Relaxed structures from a DFT study of a free-standing 1.2 nm thick (110) film of CoAl (Pm-3m); 6 atomic layers, with 8.9 N atoms/nm² adsorbed in an ordered layer on the top face

They can include metastable forms, forms that only their symmetry keeps from distorting, and reference structures, such as a clean host or a free molecule. Many lattices were held, and may come from another functional.

A film (6 Al, 6 Co and 1 N atoms), relaxed in PBEsol:
13
Lattice="2.8232 0 0 0 3.9926 0 0 0 25" pbc="T T F"
Al 1.416 0.013 7.387
Co 0.004 2.011 7.589
Co 0.001 0.011 9.505
Al 1.413 2.006 9.495
Al 1.41 0.009 11.474
Co 2.822 2.007 11.506
Co 2.819 0.001 13.473
Al 1.408 1.994 13.505
Al 1.405 3.983 15.437
Co 2.816 1.976 15.54
Co 2.813 3.902 17.533
Al 1.402 2.02 17.605
N 1.401 0.367 18.51

A film (6 Al, 6 Co and 1 N atoms), relaxed in PBEsol:
13
Lattice="2.8232 0 0 0 3.9926 0 0 0 25" pbc="T T F"
Al 1.408 3.887 7.443
Co 2.82 1.89 7.648
Al 1.408 1.89 9.553
Co 2.82 3.886 9.563
Al 1.408 3.884 11.532
Co 2.819 1.887 11.566
Co 2.819 3.884 13.533
Al 1.408 1.888 13.566
Al 1.408 3.876 15.492
Co 2.819 1.89 15.606
Co 2.821 3.873 17.583
Al 1.409 1.769 17.68
N 1.409 3.432 18.574

A film (6 Al, 6 Co and 1 N atoms), relaxed in PBEsol:
13
Lattice="2.8232 0 0 0 3.9926 0 0 0 25" pbc="T T F"
Al 1.414 0.011 7.393
Co 0.002 2.008 7.594
Co 0.001 0.002 9.512
Al 1.412 1.998 9.5
Co 2.822 1.99 11.513
Al 1.41 3.986 11.479
Al 1.408 1.978 13.516
Co 2.819 3.974 13.472
Al 1.405 3.972 15.438
Co 2.817 1.957 15.525
Co 2.815 3.773 17.336
Al 1.402 1.685 17.839
N 2.813 2.616 18.603

A film (6 Al, 6 Co and 1 N atoms), relaxed in PBEsol:
13
Lattice="2.8232 0 0 0 3.9926 0 0 0 25" pbc="T T F"
Al 1.408 3.847 7.428
Co 2.819 1.85 7.63
Al 1.408 1.854 9.537
Co 2.819 3.85 9.549
Al 1.408 3.851 11.516
Co 2.819 1.855 11.552
Co 2.819 3.855 13.511
Al 1.408 1.859 13.554
Al 1.408 3.855 15.476
Co 2.819 1.878 15.562
Co 2.819 0.049 17.374
Al 1.408 2.137 17.868
N 2.819 1.207 18.639

A film (6 Al, 6 Co and 1 N atoms, net moment 0.7 μB), relaxed in PBEsol:
13
Lattice="2.8232 0 0 0 3.9926 0 0 0 25" pbc="T T F"
Al 1.408 3.846 7.429
Co 2.819 1.849 7.63
Al 1.408 1.854 9.537
Co 2.819 3.85 9.548
Al 1.408 3.852 11.515
Co 2.819 1.855 11.552
Co 2.819 3.857 13.509
Al 1.408 1.86 13.554
Al 1.408 3.859 15.471
Co 2.819 1.881 15.565
Co 2.819 0.044 17.372
Al 1.408 2.131 17.878
N 2.819 1.208 18.635
